Relaxed surfaces of ReOs3 (P63/mmc)

Miller indices refer to the conventional cell with roughly a = 5.5 Å, c = 4.3 Å. A slab's termination, or an adsorbate's site, needn't be the most stable one. Unless it was free, the lattice is the bulk crystal's, which may come from another functional.

A (0001) slab (18 Os and 6 Re atoms), relaxed in r2SCAN:
24
Lattice="5.4929 0 0 -2.7464 4.757 0 0 0 25.3533" pbc="T T F"
Os 1.382 0.798 7.336
Os 4.111 0.798 7.336
Os 2.746 3.161 7.336
Re 0 3.171 7.355
Os 0 1.592 9.411
Re 2.746 1.586 9.414
Os -1.367 3.961 9.411
Os 1.367 3.961 9.411
Os 1.374 0.793 11.584
Os 4.119 0.793 11.584
Re 0 3.171 11.599
Os 2.746 3.171 11.584
Os 0 1.586 13.769
Re 2.746 1.586 13.755
Os -1.373 3.964 13.769
Os 1.373 3.964 13.769
Os 1.379 0.796 15.942
Os 4.114 0.796 15.942
Re 0 3.171 15.939
Os 2.746 3.165 15.942
Os 0 1.596 18.017
Re 2.746 1.586 17.999
Os -1.364 3.959 18.017
Os 1.364 3.959 18.017

A (10-10) slab (18 Os and 6 Re atoms), relaxed in r2SCAN:
24
Lattice="4.3333 0 0 0 5.4929 0 0 0 27.1988" pbc="T T F"
Os 3.25 1.367 7.37
Os 3.25 4.126 7.37
Os 1.083 0 8.051
Re 1.083 2.746 8.069
Re 3.25 0 9.609
Os 3.25 2.746 9.621
Os 1.083 1.371 10.404
Os 1.083 4.122 10.404
Os 3.25 1.368 12.029
Os 3.25 4.125 12.029
Re 1.083 0 12.824
Os 1.083 2.746 12.811
Os 3.25 0 14.388
Re 3.25 2.746 14.375
Os 1.083 1.378 15.17
Os 1.083 4.114 15.17
Os 3.25 1.376 16.794
Os 3.25 4.117 16.794
Os 1.083 0 17.578
Re 1.083 2.746 17.59
Re 3.25 0 19.129
Os 3.25 2.746 19.148
Os 1.083 1.38 19.829
Os 1.083 4.113 19.829

A (20-21) slab (30 Os and 10 Re atoms), relaxed in r2SCAN:
40
Lattice="5.4929 0 0 2.7464 9.8863 0 0 0 23.2134" pbc="T T F"
Re 2.746 4.007 7.391
Os 5.492 3.998 7.357
Os 4.084 8.94 7.358
Os 6.901 8.939 7.358
Os 2.747 1.29 7.661
Re 5.493 1.35 7.665
Os 4.13 6.236 7.657
Os 6.856 6.236 7.657
Os 1.365 2.836 9.342
Os 4.128 2.836 9.342
Re 2.747 7.794 9.327
Os 5.493 7.786 9.343
Os 1.358 0.176 9.662
Os 4.135 0.176 9.662
Os 2.746 5.12 9.66
Re 5.493 5.121 9.662
Os 2.746 1.693 11.442
Re 5.493 1.708 11.445
Os 4.123 6.65 11.428
Os 6.863 6.65 11.428
Os 1.37 3.967 11.786
Os 4.123 3.967 11.786
Os 2.747 8.924 11.771
Re 5.493 8.909 11.768
Os 1.388 0.554 13.552
Os 4.104 0.554 13.551
Os 2.747 5.497 13.553
Re 5.493 5.496 13.551
Re 2.746 2.823 13.886
Os 5.493 2.831 13.87
Os 4.128 7.781 13.871
Os 6.857 7.781 13.871
Re 5.493 9.267 15.548
Os 1.363 4.381 15.556
Os 4.13 4.381 15.557
Os 2.746 9.327 15.553
Re 2.747 6.611 15.822
Os 1.409 1.677 15.856
Os 4.085 1.678 15.855
Os 5.493 6.619 15.856

A (30-31) slab (42 Os and 14 Re atoms), relaxed in r2SCAN:
56
Lattice="5.4929 0 0 2.7464 13.8429 0 0 0 24.1991" pbc="T T F"
Re 2.745 0.491 7.402
Os 5.493 0.487 7.369
Os 1.375 2.722 7.374
Os 4.118 2.722 7.374
Os 4.084 9.461 8.087
Os 6.903 9.46 8.088
Os 5.494 11.706 8.064
Re 2.746 11.771 8.053
Os 5.493 4.549 8.748
Re 2.747 4.552 8.78
Os 1.362 6.828 8.795
Os 4.13 6.828 8.795
Os 2.747 1.939 9.48
Re 5.493 1.941 9.483
Os 4.112 13.484 9.507
Os 6.874 13.484 9.507
Re 2.746 8.611 10.203
Os 5.493 8.61 10.224
Os 4.106 10.903 10.206
Os 6.879 10.902 10.206
Re 5.492 6.04 10.942
Os 1.369 3.735 10.954
Os 4.124 3.735 10.954
Os 2.746 6.038 10.959
Os 1.368 1.14 11.745
Os 4.124 1.14 11.744
Re 2.746 12.687 11.745
Os 5.493 12.677 11.738
Os 4.125 7.799 12.454
Os 6.861 7.799 12.455
Os 2.747 10.105 12.461
Re 5.493 10.095 12.455
Os 2.747 2.901 13.24
Os 1.369 5.204 13.245
Os 4.124 5.204 13.245
Re 5.493 2.898 13.257
Re 2.746 0.328 13.996
Os 5.493 0.329 13.975
Os 4.133 11.879 13.993
Os 6.853 11.879 13.993
Os 2.746 7 14.719
Re 5.493 6.998 14.716
Os 4.127 9.298 14.692
Os 6.858 9.298 14.692
Os 1.363 2.111 15.404
Os 4.131 2.111 15.404
Re 2.746 4.387 15.419
Os 5.493 4.39 15.451
Re 5.493 11.011 16.146
Os 2.746 11.076 16.135
Os 4.156 13.321 16.112
Os 6.83 13.322 16.111
Os 1.375 6.217 16.825
Os 4.118 6.217 16.825
Re 2.748 8.448 16.797
Os 5.493 8.452 16.83
